Relaxed point defects in In2TeS4 (I4/m)

Each is one defect in a periodic cell, named by the atoms that it adds and removes. Nearby atoms may have rearranged, and its site needn't be the most stable one. Unless it was free, the lattice is the bulk crystal's, which may come from another functional.

F in place of one S atom (FIn16S31Te8, charge -1), loosely relaxed in r2SCAN+rVV10:
56
Lattice="7.2761 -7.2761 6.7571 7.2761 7.2761 6.7571 -7.2761 -7.2761 6.7571" pbc="T T T"
S 1.24 -2.311 3.331
S 2.353 1.306 3.395
In -0.004 -3.61 5.047
In 3.653 -0.066 5.062
Te 7.065 -6.596 6.738
Te -0.012 -7.242 6.756
S -2.329 -5.915 6.753
S 4.623 -5.765 6.76
S 1.299 -4.892 6.756
S 6.165 -2.594 6.766
S -1.308 -2.335 6.757
S 2.348 -1.357 6.753
S 4.966 1.165 6.753
S 5.796 4.742 6.75
In 3.595 -7.32 8.449
In -3.638 -7.235 8.429
In 7.457 -4.101 8.359
In 3.66 -0.073 8.444
In 7.217 3.63 8.387
In -0.009 -3.616 8.465
S 8.562 -2.484 9.994
S -2.339 -8.583 10.079
S 4.97 -8.534 10.119
S 2.291 -6.02 10.14
S -1.251 -4.991 10.13
Te -3.593 -3.64 10.15
S 2.356 1.296 10.109
S 9.562 1.258 10.129
S 6.027 2.284 10.144
Te 3.683 3.622 10.135
S 5.928 -4.977 10.247
Te 3.621 -3.654 10.185
S 1.253 -2.318 10.17
S 4.943 -1.311 10.185
S 1.285 -9.763 10.276
In 3.679 -7.225 11.817
In 7.275 -3.595 11.805
In 3.644 0.032 11.835
In 10.856 -0.036 11.828
In 0.177 -11.361 11.919
In -0.047 -3.642 11.878
F 1.727 -11.442 13.524
S 2.473 -8.571 13.522
Te 0.089 -7.478 13.523
Te 7.283 -7.233 13.509
S 4.961 -5.914 13.509
S 1.31 -4.976 13.516
S 8.58 -4.884 13.52
S 5.964 -2.323 13.514
S 9.605 -1.372 13.519
S 2.156 -0.983 13.511
In 3.689 -7.212 15.214
In 7.264 -3.601 15.228
S 5.914 -4.97 16.794
Te 3.613 -3.642 16.844
S 4.967 -8.524 16.92

F in place of one S atom (FIn16S31Te8, charge -3), loosely relaxed in r2SCAN+rVV10:
56
Lattice="7.2761 -7.2761 6.7571 7.2761 7.2761 6.7571 -7.2761 -7.2761 6.7571" pbc="T T T"
S 1.241 -2.346 3.373
Te 3.684 3.682 3.52
S 2.373 1.233 3.566
In -0.041 -3.633 5.069
In 3.734 -0.19 5.087
Te 6.831 -6.648 6.55
S 4.44 -5.875 6.531
S 6.23 -2.574 6.709
S 5.078 1.06 6.733
S -2.384 -5.868 6.834
S 1.24 -4.898 6.804
S -1.29 -2.3 6.774
S 2.4 -1.41 6.804
S 5.749 4.652 6.834
Te -0.148 -7.235 6.898
In 8.008 -4.193 8.341
In 7.283 3.574 8.395
In -3.742 -7.243 8.466
In 3.615 -7.172 8.474
In 0.017 -3.542 8.51
In 3.798 -0.155 8.453
S 2.348 1.364 9.797
S -2.302 -8.583 10.018
S 9.569 1.31 10.019
S 4.984 -8.469 10.109
S 6.021 2.278 10.143
S 2.316 -5.947 10.196
S -1.254 -4.915 10.152
S 5.93 -4.793 10.229
S 1.187 -2.203 10.216
S 1.272 -9.795 10.299
Te 3.704 -3.505 10.292
S 8.747 -2.037 10.429
S 4.855 -1.164 10.415
In 3.665 -7.227 11.826
In 7.256 -3.457 11.784
In 10.38 -0.331 11.789
In 0.115 -11.485 11.897
In -0.025 -3.581 11.924
In 3.278 0.458 11.894
F 2.094 -12.217 12.557
S 2.557 -8.699 13.521
Te 0.131 -7.62 13.479
Te 7.339 -7.205 13.501
S 4.988 -5.964 13.517
S 1.404 -4.895 13.491
S 8.553 -4.842 13.466
S 2.111 -0.979 13.508
S 5.89 -2.309 13.561
S 9.49 -1.392 13.853
In 3.744 -7.287 15.228
In 7.29 -3.562 15.204
S 5.909 -4.997 16.682
Te 3.634 -3.689 16.812
Te 10.938 -3.585 16.787
S 4.931 -8.546 17.034

F in place of one S atom (FIn16S31Te8, charge -2, atomic moments summing to 0.6 μB), loosely relaxed in r2SCAN+rVV10:
56
Lattice="7.2761 -7.2761 6.7571 7.2761 7.2761 6.7571 -7.2761 -7.2761 6.7571" pbc="T T T"
S 1.246 -2.342 3.336
S 2.325 1.278 3.473
In -0.043 -3.615 5.044
In 3.671 -0.084 5.086
Te 6.987 -6.669 6.71
S 4.576 -5.737 6.703
Te -0.101 -7.23 6.8
S 1.25 -4.892 6.765
S 6.337 -2.647 6.768
S -1.304 -2.307 6.76
S 2.376 -1.389 6.77
S 5.053 1.073 6.762
S 5.77 4.641 6.78
S -2.333 -5.871 6.851
In 7.263 3.574 8.375
In -3.701 -7.246 8.454
In 3.579 -7.204 8.457
In 7.656 -4.207 8.487
In -0.021 -3.597 8.484
In 3.746 -0.143 8.455
S 2.313 1.379 9.825
S -2.352 -8.585 10.075
S 4.974 -8.473 10.09
S -1.27 -4.975 10.13
S 9.562 1.258 10.092
S 6.02 2.283 10.128
S 2.291 -5.972 10.18
Te 10.893 -3.604 10.244
S 1.183 -2.271 10.203
S 8.606 -2.277 10.214
S 1.286 -9.756 10.257
S 5.882 -4.87 10.303
Te 3.616 -3.499 10.273
S 4.824 -1.173 10.394
In 3.683 -7.206 11.819
In 7.234 -3.497 11.841
In 10.742 -0.065 11.848
In 0.253 -11.496 11.91
In -0.052 -3.68 11.895
In 3.342 0.517 11.883
F 2.191 -12.156 12.627
S 2.54 -8.684 13.508
Te 0.154 -7.599 13.474
Te 7.315 -7.219 13.531
S 4.964 -5.952 13.546
S 1.382 -4.968 13.498
S 8.554 -4.854 13.495
S 2.115 -0.922 13.479
S 5.899 -2.308 13.584
S 9.578 -1.34 13.612
In 3.698 -7.286 15.225
In 7.26 -3.595 15.233
S 5.929 -4.988 16.787
Te 3.622 -3.666 16.832
Te 10.941 -3.561 16.768
S 4.936 -8.549 16.986

F in place of one S atom (FIn16S31Te8, atomic moments summing to 0.6 μB), loosely relaxed in r2SCAN+rVV10:
56
Lattice="7.2761 -7.2761 6.7571 7.2761 7.2761 6.7571 -7.2761 -7.2761 6.7571" pbc="T T T"
Te -3.595 -3.646 3.396
S 1.282 -2.31 3.364
S 2.337 1.304 3.372
In 0.001 -3.618 5.058
In 3.65 -0.017 5.069
Te -0.048 -7.247 6.764
Te 7.111 -6.85 6.757
S -2.369 -5.925 6.754
S 4.721 -5.912 6.759
S 1.297 -4.915 6.755
S 6.111 -2.603 6.761
S -1.314 -2.345 6.755
S 2.369 -1.336 6.754
S 4.952 1.258 6.756
S 5.921 4.927 6.752
In -3.642 -7.271 8.437
In 7.406 -3.967 8.42
In 3.649 -0.017 8.441
In 7.275 3.662 8.419
In 3.552 -7.333 8.461
In 0 -3.621 8.452
S 8.576 -2.426 10.044
S -2.329 -8.564 10.115
S 4.955 -8.542 10.117
Te -3.59 -3.645 10.134
S 1.282 -2.312 10.143
S 4.949 -1.288 10.15
S 2.336 1.303 10.135
S 9.574 1.265 10.115
S 6.025 2.318 10.118
S 1.298 -9.698 10.221
S 2.296 -6.006 10.154
S -1.247 -4.959 10.152
S 5.966 -4.988 10.211
Te 3.646 -3.644 10.155
In 3.665 -7.251 11.822
In 0.006 -3.615 11.85
In 7.282 -3.599 11.817
In 10.824 -0.058 11.816
In 3.633 0.003 11.828
In 0.132 -11.226 11.854
F 1.529 -11.585 13.514
S 2.418 -8.585 13.519
Te 0.072 -7.415 13.507
Te 7.285 -7.25 13.524
S 4.945 -5.945 13.515
S 1.292 -4.97 13.517
S 8.587 -4.903 13.51
S 5.942 -2.344 13.512
S 9.575 -1.372 13.517
S 2.213 -1.121 13.512
In 3.676 -7.255 15.212
In 7.282 -3.601 15.206
S 5.971 -4.982 16.823
S 4.961 -8.544 16.923
Te 3.645 -3.645 16.881

F in place of one S atom (FIn42S83Te21, charge +1), relaxed in r2SCAN+rVV10:
147
Lattice="-14.5522 0 6.7571 -7.2761 -14.5522 0 3.638 3.638 16.8927" pbc="T T T"
In -7.428 -10.763 1.702
In -3.644 -7.267 1.692
S -8.534 -12.25 3.335
S -5.996 -9.599 3.335
S -12.258 -13.265 3.385
Te -10.941 -10.917 3.367
S -9.614 -8.55 3.361
S -4.957 -5.99 3.386
S -8.559 -4.949 3.38
Te -3.645 -3.629 3.373
S -5.997 -2.309 3.388
S -2.335 -1.265 3.374
In -7.255 -10.933 5.043
In -14.551 -10.912 5.075
In -10.91 -7.272 5.07
In -3.629 -7.275 5.071
In -7.271 -3.642 5.078
In -10.893 -0.035 5.072
In -3.643 0.013 5.07
S -5.95 -12.195 6.748
S -8.584 -9.64 6.721
Te -7.269 -7.28 6.746
S -16.956 -13.22 6.759
S -9.638 -13.22 6.752
S -13.23 -12.185 6.761
S -15.868 -9.624 6.762
S -12.195 -8.592 6.757
S -4.917 -8.594 6.756
Te -14.556 -7.29 6.759
S -16.911 -5.94 6.762
S -9.635 -5.95 6.754
S -2.364 -5.95 6.766
S -13.234 -4.904 6.757
S -5.953 -4.917 6.767
S -8.587 -2.352 6.762
S -1.33 -2.352 6.766
S -12.176 -1.372 6.754
S -4.939 -1.298 6.76
Te -14.568 -0.086 6.756
Te -7.268 0.007 6.764
Te 0 0.002 6.755
In -7.278 -10.907 8.431
In -10.908 -7.271 8.445
In -10.895 -0.042 8.443
In -3.633 0.013 8.447
In -14.538 -10.901 8.453
In -3.644 -7.272 8.458
In -14.479 -3.649 8.49
In -7.273 -3.637 8.453
S -19.501 -13.269 10.091
S -15.829 -12.227 10.134
S -8.559 -12.234 10.118
Te -18.161 -10.931 10.104
Te -10.913 -10.913 10.13
S -13.272 -9.582 10.145
S -6.005 -9.587 10.13
S -9.594 -8.554 10.131
S -16.867 -8.547 10.127
S -12.23 -5.99 10.134
S -8.554 -4.962 10.141
S -15.827 -4.944 10.131
Te -10.891 -3.643 10.144
Te -3.635 -3.642 10.146
S -5.993 -2.317 10.141
S -2.321 -1.279 10.132
S -4.96 1.284 10.134
S -4.948 -6.005 10.169
S -13.262 -2.294 10.168
S -9.581 -1.279 10.151
In -14.553 -10.9 11.832
In -7.287 -10.915 11.811
In -10.927 -7.29 11.821
In -3.62 -7.298 11.846
In -14.559 -3.631 11.84
In -7.271 -3.635 11.827
In -10.925 0.018 11.814
In -3.642 -0.004 11.818
S -13.241 -12.187 13.521
S -15.88 -9.628 13.517
S -8.618 -9.633 13.498
S -12.201 -8.596 13.518
Te -14.562 -7.27 13.517
Te -7.312 -7.282 13.517
S -9.63 -5.967 13.508
S -13.237 -4.913 13.523
S -5.976 -4.917 13.535
S -8.605 -2.351 13.5
S -1.319 -2.358 13.518
S -12.197 -1.311 13.503
S -4.924 -1.312 13.514
Te -7.287 0.013 13.503
Te -0.012 0.007 13.522
S -9.641 1.335 13.505
S -2.361 1.327 13.506
S 1.302 2.367 13.513
S -4.899 -8.617 13.551
S -2.362 -5.964 13.558
In -14.567 -10.911 15.209
In -7.323 -10.924 15.191
In -10.924 -7.275 15.205
In -3.801 -7.132 15.188
In -14.565 -3.638 15.213
In -7.299 -3.609 15.204
In -10.917 0.009 15.192
In -3.668 0.035 15.191
Te -18.204 -10.914 16.889
Te -10.949 -10.9 16.898
S -5.983 -9.671 16.891
S -13.286 -9.587 16.902
S -16.867 -8.56 16.897
S -9.601 -8.552 16.894
F -2.882 -8.162 16.891
S -12.24 -5.993 16.895
S -5.078 -5.942 16.893
S -15.831 -4.964 16.909
S -8.564 -4.94 16.893
S -1.306 -4.927 16.895
Te -10.928 -3.626 16.896
Te -3.651 -3.536 16.892
S -13.283 -2.31 16.897
S -6.021 -2.271 16.891
S -9.605 -1.274 16.888
S -2.348 -1.26 16.892
S -12.246 1.286 16.878
S -4.981 1.295 16.894
S 2.444 1.399 16.894
S -8.566 2.32 16.9
S -1.3 2.3 16.889
In -14.582 -10.902 18.592
In -10.92 -7.269 18.579
In -14.546 -3.641 18.59
In -7.294 -3.609 18.578
In -10.929 0.011 18.567
In -3.659 0.038 18.592
In -0.052 3.628 18.587
S -9.632 1.349 20.241
S -15.871 -9.632 20.316
S -12.196 -8.59 20.277
Te -14.533 -7.294 20.309
S -9.626 -5.96 20.274
S -13.227 -4.915 20.286
S -8.6 -2.345 20.285
S -12.19 -1.306 20.277
Te -7.264 0.007 20.267
S -5.948 2.362 20.252
In -10.845 -0.013 21.919
In -14.551 -3.631 21.965

F in place of one S atom (FIn16S31Te8, charge +1), relaxed in HSE06:
56
Lattice="7.2761 -7.2761 6.7571 7.2761 7.2761 6.7571 -7.2761 -7.2761 6.7571" pbc="T T T"
S 2.386 1.28 3.329
Te -3.607 -3.667 3.422
S 1.339 -2.356 3.413
In 0.028 -3.658 5.083
In 3.648 0.036 5.064
S 4.97 -6.09 6.757
S -2.344 -6.027 6.755
S 1.306 -4.962 6.76
S -1.259 -2.361 6.755
S 5.883 -2.261 6.757
S 2.368 -1.253 6.756
Te 0.018 -0.016 6.76
S 4.937 1.349 6.751
S 6.129 5.056 6.754
In -3.592 -7.34 8.446
In 0.022 -3.657 8.431
In 3.649 0.043 8.443
In 3.624 -7.304 8.459
In 7.108 -3.479 8.466
In 7.344 3.649 8.488
S 4.928 -8.586 10.139
S 2.366 -5.99 10.144
S 6.013 -4.939 10.103
Te -3.604 -3.672 10.09
Te 3.647 -3.662 10.129
S 1.338 -2.352 10.094
S 8.594 -2.396 10.092
S 4.939 -1.313 10.092
S 9.642 1.281 10.127
S 6.008 2.364 10.124
Te 10.922 3.607 10.145
S 1.316 -9.669 10.175
S -2.335 -8.596 10.174
S -1.264 -4.912 10.153
S 2.387 1.281 10.181
In -0.167 -10.752 11.805
In 3.648 -7.302 11.83
In 7.319 -3.672 11.816
In 0.077 -3.624 11.782
In 3.681 -0.064 11.823
In 10.892 -0.032 11.82
F 0.67 -11.825 13.512
S 2.312 -8.547 13.517
Te 0.005 -7.19 13.512
S 4.939 -6.022 13.514
S 8.582 -4.96 13.517
S 1.287 -4.909 13.516
S 6.041 -2.378 13.514
S 2.374 -1.339 13.515
S 9.616 -1.314 13.521
Te 0.002 -0.079 13.509
Te 7.295 -0.033 13.51
In 3.655 -7.306 15.202
In 7.314 -3.674 15.215
S 4.927 -8.587 16.9
S 6.014 -4.943 16.931

F in place of one S atom (FIn16S31Te8, atomic moments summing to 0.6 μB), relaxed in HSE06:
56
Lattice="7.2761 -7.2761 6.7571 7.2761 7.2761 6.7571 -7.2761 -7.2761 6.7571" pbc="T T T"
S 2.383 1.276 3.338
S 1.317 -2.412 3.359
In 0.024 -3.676 5.065
In 3.633 -0.008 5.055
S -2.336 -6.02 6.75
S 5.001 -6.014 6.749
S -1.258 -2.376 6.749
S 4.906 1.297 6.745
Te -7.147 -7.197 6.753
S 1.311 -4.958 6.753
S 5.828 -2.292 6.75
S 2.342 -1.288 6.753
Te 0.007 -0.038 6.753
Te 7.259 0.101 6.762
S 5.83 4.794 6.75
In -3.606 -7.329 8.43
In 3.728 -7.298 8.432
In 0.018 -3.678 8.437
In 7.135 -3.455 8.449
In 3.64 -0.006 8.443
In 7.21 3.667 8.422
S 1.318 -9.657 10.148
S 2.389 -6.013 10.103
S -1.286 -4.947 10.127
S 6.023 -4.932 10.084
Te -3.597 -3.692 10.098
Te 3.629 -3.686 10.124
S 1.315 -2.411 10.133
S 8.595 -2.385 10.107
S 4.923 -1.326 10.107
S 5.988 2.33 10.14
Te 10.906 3.587 10.137
S -2.353 -8.604 10.155
S 4.946 -8.599 10.158
S 2.386 1.277 10.157
S 9.663 1.262 10.156
Te 3.678 3.587 10.178
In -0.137 -10.729 11.812
In 3.642 -7.3 11.82
In 7.318 -3.684 11.806
In -0.06 -3.603 11.837
In 3.669 -0.052 11.829
In 10.996 -0.024 11.832
F 0.915 -11.521 13.51
S 2.31 -8.523 13.511
S 4.937 -6.022 13.509
S 8.575 -4.976 13.514
S 1.259 -4.935 13.508
S 6.064 -2.377 13.508
S 2.371 -1.327 13.508
S 9.643 -1.283 13.515
Te 7.336 -0.034 13.513
In 3.644 -7.301 15.199
In 7.311 -3.684 15.215
S 4.942 -8.601 16.866
S 6.024 -4.935 16.942

F in place of one S atom (FIn16S31Te8, charge -1), relaxed in HSE06:
56
Lattice="7.2761 -7.2761 6.7571 7.2761 7.2761 6.7571 -7.2761 -7.2761 6.7571" pbc="T T T"
S 1.258 -2.355 3.331
S 2.402 1.315 3.398
In -0.001 -3.615 5.045
In 3.655 -0.07 5.064
Te 7.033 -6.529 6.745
Te -0.012 -7.239 6.756
S -2.303 -5.962 6.753
S 4.632 -5.783 6.76
S 1.264 -4.91 6.756
S 6.187 -2.562 6.764
S -1.271 -2.333 6.756
S 2.334 -1.319 6.756
S 4.972 1.132 6.753
S 5.839 4.763 6.751
In -3.639 -7.25 8.424
In 7.434 -4.059 8.357
In 3.662 -0.073 8.444
In 7.216 3.628 8.39
In 3.593 -7.321 8.455
In -0.003 -3.617 8.467
S 8.578 -2.53 10.007
S -2.377 -8.602 10.08
S 4.934 -8.547 10.122
S 2.329 -6.004 10.14
S -1.264 -4.96 10.125
Te -3.589 -3.657 10.147
S 2.404 1.307 10.109
S 9.603 1.272 10.129
S 6.012 2.314 10.148
Te 3.684 3.609 10.132
S 5.916 -4.939 10.234
Te 3.622 -3.652 10.177
S 1.268 -2.359 10.174
S 4.904 -1.329 10.186
S 1.302 -9.809 10.265
In 3.678 -7.226 11.814
In 7.273 -3.613 11.81
In 3.638 0.018 11.843
In 10.86 -0.04 11.822
In 0.154 -11.329 11.919
In -0.049 -3.647 11.877
F 1.694 -11.412 13.521
S 2.451 -8.534 13.519
Te 0.098 -7.463 13.511
Te 7.278 -7.245 13.512
S 4.976 -5.959 13.511
S 1.27 -4.993 13.517
S 8.542 -4.912 13.52
S 6.009 -2.317 13.515
S 9.605 -1.327 13.518
S 2.154 -0.953 13.514
In 3.685 -7.22 15.215
In 7.265 -3.615 15.225
S 5.905 -4.935 16.803
S 4.933 -8.539 16.916
Te 3.615 -3.645 16.854

F in place of one S atom (FIn16S31Te8, charge -2, atomic moments summing to 0.6 μB), loosely relaxed in HSE06:
56
Lattice="7.2761 -7.2761 6.7571 7.2761 7.2761 6.7571 -7.2761 -7.2761 6.7571" pbc="T T T"
S 1.273 -2.393 3.337
S 2.359 1.306 3.464
In -0.037 -3.618 5.045
In 3.659 -0.088 5.075
Te 6.97 -6.622 6.712
S 4.577 -5.754 6.708
S 5.079 1.013 6.744
Te -0.087 -7.222 6.799
S -2.316 -5.911 6.835
S 1.228 -4.905 6.764
S 6.409 -2.653 6.763
S -1.267 -2.301 6.761
S 2.347 -1.341 6.772
S 5.827 4.706 6.781
In -3.709 -7.232 8.446
In 3.74 -0.142 8.449
In 7.263 3.566 8.378
In 3.556 -7.208 8.466
In 7.641 -4.205 8.508
In -0.018 -3.602 8.484
S 2.358 1.395 9.822
S -2.404 -8.605 10.054
S 4.93 -8.489 10.092
S -1.289 -4.945 10.121
S 9.595 1.271 10.086
S 6.003 2.316 10.135
S 1.3 -9.798 10.249
S 2.313 -5.957 10.192
Te 10.896 -3.598 10.232
S 1.193 -2.305 10.2
S 8.627 -2.315 10.219
S 5.864 -4.833 10.32
Te 3.613 -3.5 10.276
S 4.762 -1.196 10.406
In 3.684 -7.202 11.818
In 10.74 -0.058 11.845
In 0.255 -11.495 11.897
In -0.049 -3.685 11.89
In 7.238 -3.503 11.853
In 3.335 0.506 11.889
F 2.168 -12.148 12.616
S 2.548 -8.654 13.507
Te 0.172 -7.614 13.488
Te 7.299 -7.223 13.53
S 4.984 -5.981 13.548
S 1.339 -4.996 13.497
S 8.515 -4.874 13.507
S 2.091 -0.874 13.493
S 5.936 -2.286 13.585
S 9.567 -1.317 13.604
In 3.701 -7.283 15.229
In 7.254 -3.6 15.232
S 5.93 -4.969 16.796
Te 3.631 -3.679 16.839
Te 10.94 -3.567 16.758
S 4.906 -8.56 16.991

F in place of one S atom (FIn16S31Te8, charge -3), relaxed in HSE06:
56
Lattice="7.2761 -7.2761 6.7571 7.2761 7.2761 6.7571 -7.2761 -7.2761 6.7571" pbc="T T T"
S 1.258 -2.394 3.375
S 2.411 1.255 3.559
In -0.038 -3.636 5.071
In 3.725 -0.189 5.079
S 4.431 -5.903 6.539
Te 6.803 -6.621 6.557
S 6.29 -2.569 6.708
S 5.111 0.997 6.725
S -2.374 -5.905 6.834
S 1.209 -4.91 6.809
S -1.253 -2.288 6.773
S 2.382 -1.365 6.801
S 5.794 4.673 6.832
Te -0.151 -7.235 6.874
In 8.017 -4.194 8.366
In 3.794 -0.155 8.448
In 7.284 3.569 8.395
In -3.754 -7.244 8.46
In 3.595 -7.181 8.484
In 0.024 -3.536 8.511
S 2.392 1.384 9.797
S -2.362 -8.613 10.007
S 9.592 1.298 10.026
S 4.951 -8.48 10.104
S -1.268 -4.874 10.145
S 6.005 2.315 10.144
S 2.352 -5.932 10.211
S 1.198 -2.228 10.217
S 1.284 -9.831 10.279
S 5.915 -4.752 10.255
Te 10.969 -3.58 10.272
Te 3.714 -3.495 10.298
S 8.768 -2.055 10.44
S 4.816 -1.174 10.417
In 3.677 -7.227 11.826
In 7.267 -3.445 11.795
In 10.384 -0.333 11.796
In 0.117 -11.481 11.89
In -0.017 -3.584 11.919
In 3.278 0.459 11.896
F 2.075 -12.21 12.554
S 2.566 -8.679 13.518
Te 0.151 -7.635 13.471
Te 7.324 -7.202 13.5
S 4.998 -5.999 13.532
S 1.369 -4.913 13.489
S 8.515 -4.855 13.469
S 2.091 -0.936 13.503
S 5.918 -2.29 13.559
S 9.468 -1.365 13.847
In 3.733 -7.299 15.232
In 7.279 -3.567 15.197
S 5.899 -4.969 16.682
Te 3.628 -3.71 16.805
Te 10.935 -3.587 16.776
S 4.905 -8.555 17.039

Sn in place of one In atom (In15S32SnTe8, charge +1), relaxed in r2SCAN+rVV10:
56
Lattice="7.2761 -7.2761 6.7571 7.2761 7.2761 6.7571 -7.2761 -7.2761 6.7571" pbc="T T T"
Te -3.636 -3.637 3.392
Te 3.643 -3.638 3.396
S 1.292 -2.318 3.383
S 2.353 1.292 3.363
In 0.008 -3.638 5.066
In 3.632 0.022 5.083
S -1.317 -2.353 6.746
Te -0.001 -0.002 6.74
S -2.361 -5.976 6.765
S 4.933 -5.988 6.768
S 1.32 -4.927 6.751
S 5.952 -2.395 6.808
S 2.366 -1.3 6.773
Te 7.288 0.062 6.783
S 4.912 1.349 6.771
S 5.979 4.943 6.762
Te 7.266 7.224 6.77
In 3.6 -7.296 8.428
In -0.004 -3.644 8.42
Sn 7.273 -3.632 8.44
In -3.606 -7.315 8.463
In 3.618 0.044 8.462
In 7.277 3.642 8.471
S 1.28 -9.594 10.138
S 4.939 -8.548 10.123
S 2.291 -6 10.114
S 6.041 -4.955 10.074
S -1.299 -4.935 10.137
Te -3.582 -3.653 10.104
Te 3.578 -3.624 10.102
S 1.298 -2.341 10.126
S 8.511 -2.321 10.078
S 4.924 -1.292 10.123
S 9.618 1.274 10.121
S 5.991 2.322 10.143
S -2.304 -8.565 10.184
S 2.309 1.292 10.178
In 0.008 -10.908 11.816
In 3.612 -7.278 11.807
In 0 -3.631 11.825
In 7.276 -3.643 11.836
In 3.639 -0.023 11.839
In 10.941 0.004 11.808
S 2.345 -8.559 13.526
S 4.929 -5.947 13.465
S 1.298 -4.934 13.516
S 8.598 -4.92 13.507
S 5.957 -2.36 13.504
S 2.366 -1.342 13.537
S 9.629 -1.33 13.468
Te 7.281 -0.004 13.503
S 1.326 -12.15 13.574
In 3.682 -7.255 15.185
In 7.276 -3.639 15.201
S 4.986 -8.552 16.874
S 6.003 -4.953 16.905

Sn in place of one In atom (In15S32SnTe8, charge -1), loosely relaxed in r2SCAN+rVV10:
56
Lattice="7.2761 -7.2761 6.7571 7.2761 7.2761 6.7571 -7.2761 -7.2761 6.7571" pbc="T T T"
S 2.292 1.247 3.347
Te 3.655 -3.648 3.393
S 1.295 -2.344 3.367
In 3.655 -0.016 5.023
In -0.021 -3.613 5.07
S 2.387 -1.345 6.705
S 5.003 1.232 6.693
Te -0.03 -7.253 6.793
S -2.331 -5.959 6.753
S 4.942 -5.924 6.753
S 1.282 -4.895 6.775
S 6.138 -2.445 6.814
S -1.319 -2.325 6.763
Te 0.034 0.029 6.777
S 5.965 4.882 6.825
In -3.649 -7.294 8.4
In 3.777 -0.116 8.377
In 7.331 3.57 8.437
In 3.698 -7.198 8.5
Sn 7.469 -4.123 8.528
In -0.048 -3.632 8.468
S 2.357 1.333 9.8
S 1.306 -9.587 10.118
S -2.319 -8.57 10.091
S -1.319 -4.958 10.147
S 1.155 -2.255 10.144
S 6.007 2.317 10.134
S 4.979 -8.521 10.188
S 2.315 -5.979 10.188
Te 3.563 -3.559 10.248
Te 10.834 -3.608 10.213
S 8.514 -2.289 10.213
S 9.593 1.277 10.169
S 4.886 -1.237 10.274
S 5.747 -4.963 10.468
In 0.097 -10.964 11.827
In -0.038 -3.646 11.84
In 3.417 0.258 11.777
In 3.713 -7.177 11.873
In 7.186 -3.543 11.877
In 10.869 0.009 11.898
S 1.66 -12.478 13.026
Te 0.078 -0.034 13.404
S 2.447 -8.621 13.518
Te 0.084 -7.401 13.492
S 1.35 -4.935 13.475
S 8.578 -4.879 13.477
S 2.364 -1.341 13.451
S 5.921 -2.313 13.617
S 9.654 -1.28 13.622
S 4.953 -5.961 13.657
In 7.291 -3.65 15.22
In 3.637 -7.317 15.27
Te 10.931 -3.605 16.796
S 6.008 -4.958 16.907
S 4.908 -8.591 16.99

Sn in place of one In atom (In15S32SnTe8, atomic moments summing to 0.7 μB), loosely relaxed in r2SCAN+rVV10:
56
Lattice="7.2761 -7.2761 6.7571 7.2761 7.2761 6.7571 -7.2761 -7.2761 6.7571" pbc="T T T"
S 1.29 -2.328 3.371
S 2.316 1.27 3.359
In 0.001 -3.611 5.076
In 3.633 -0.002 5.067
S 2.354 -1.322 6.75
S 4.949 1.283 6.747
Te 0.001 -7.241 6.771
S -2.351 -5.965 6.766
S 4.961 -5.965 6.759
S 1.312 -4.891 6.772
S 6.046 -2.42 6.804
S -1.323 -2.33 6.758
S 5.984 4.894 6.781
In -3.629 -7.306 8.443
In 3.669 -0.031 8.433
In 3.666 -7.252 8.465
Sn 7.363 -3.92 8.463
In -0.02 -3.612 8.452
In 7.296 3.594 8.459
S 1.294 -9.585 10.135
S -2.316 -8.562 10.149
S 2.317 -5.994 10.149
S -1.296 -4.957 10.131
Te -3.639 -3.639 10.132
S 1.241 -2.301 10.146
S 8.537 -2.327 10.131
S 2.339 1.284 10.074
S 9.603 1.277 10.148
S 4.96 -8.555 10.158
Te 3.611 -3.619 10.205
S 4.957 -1.289 10.16
S 5.998 2.32 10.161
S 5.872 -4.991 10.35
In 0.029 -10.933 11.807
In 3.655 -7.249 11.842
In -0.002 -3.663 11.828
In 3.621 0.044 11.809
In 10.911 0.006 11.849
In 7.26 -3.578 11.86
S 1.487 -12.306 13.281
S 2.387 -8.607 13.524
Te 0.034 -7.334 13.54
Te 7.278 -7.249 13.524
S 1.319 -4.95 13.509
S 8.592 -4.894 13.512
S 2.388 -1.345 13.489
S 9.645 -1.294 13.545
Te 0.053 -0.048 13.471
S 4.92 -5.955 13.559
S 5.955 -2.318 13.554
In 3.648 -7.293 15.228
In 7.285 -3.621 15.211
S 4.949 -8.572 16.929
S 6 -4.954 16.885
Te 3.645 -3.645 16.889
Te 10.924 -3.625 16.869

Sn in place of one In atom (In15S32SnTe8, charge +1), relaxed in HSE06:
56
Lattice="7.2761 -7.2761 6.7571 7.2761 7.2761 6.7571 -7.2761 -7.2761 6.7571" pbc="T T T"
Te 3.648 -3.639 3.395
S 1.308 -2.359 3.382
S 2.4 1.308 3.362
In 0.006 -3.638 5.066
In 3.633 0.02 5.085
S -1.278 -2.335 6.746
Te 0.002 0.003 6.737
S -2.342 -6.014 6.768
S 4.949 -6.034 6.766
S 1.281 -4.944 6.751
S 5.992 -2.395 6.824
S 2.347 -1.262 6.775
Te 7.289 0.066 6.791
S 4.929 1.316 6.769
S 6.024 4.958 6.761
Te 7.264 7.218 6.783
In 3.6 -7.295 8.432
In -0.004 -3.642 8.413
Sn 7.274 -3.634 8.449
In -3.61 -7.318 8.458
In 3.621 0.044 8.459
In 7.275 3.64 8.477
Te 3.636 -10.911 10.149
S 1.292 -9.636 10.143
S 4.901 -8.566 10.122
S 2.325 -5.984 10.115
S -1.316 -4.891 10.135
S 6.032 -4.927 10.065
Te -3.578 -3.652 10.099
Te 3.575 -3.622 10.098
S 1.315 -2.384 10.124
S 8.52 -2.347 10.065
S 4.879 -1.307 10.125
S 9.656 1.293 10.118
S 5.974 2.36 10.144
S -2.346 -8.576 10.182
S 2.351 1.304 10.176
In 0.006 -10.91 11.826
In 3.615 -7.277 11.805
In 0.002 -3.633 11.825
In 7.279 -3.641 11.818
In 3.638 -0.021 11.843
In 10.937 0.002 11.805
S 2.328 -8.514 13.526
S 4.941 -5.987 13.468
S 1.255 -4.951 13.519
S 8.553 -4.928 13.5
S 6.002 -2.35 13.496
S 2.348 -1.312 13.534
S 9.615 -1.288 13.471
Te 7.278 -0.006 13.498
S 1.286 -12.151 13.588
In 3.683 -7.256 15.188
In 7.276 -3.639 15.201
S 4.953 -8.567 16.875
S 5.99 -4.913 16.907
